Relaxed surfaces of MnVW4Se12 (Amm2)

Miller indices refer to the conventional cell with roughly a = 12.9 Å, b = 9.9 Å, c = 5.7 Å. A slab's termination, or an adsorbate's site, needn't be the most stable one. Unless it was free, the lattice is the bulk crystal's, which may come from another functional.

A (100) slab (1 Mn, 12 Se, 1 V and 4 W atoms, net moment 1.2 μB), relaxed in r2SCAN+rVV10 with the first 6 atoms held:
18
Lattice="5.7297 0 0 2.851 4.9701 0 0 0 24.4479" pbc="T T F"
Se 1.85 0.016 10.637
Se 7.646 3.373 10.637
Se 4.788 1.626 10.706
Se 5.707 0.04 13.832
Se 2.888 1.667 13.824
Se 5.697 3.294 13.824
Se 1.849 0.015 7.441
Se 4.788 1.626 7.371
Se 7.648 3.374 7.441
Mn 5.694 0.061 9.032
W 2.907 1.663 9.041
W 5.692 3.277 9.041
W 1.906 0.009 15.449
V 4.764 1.667 15.448
W 7.624 3.321 15.449
Se 5.708 0.038 17.081
Se 2.887 1.667 17.082
Se 5.698 3.295 17.082
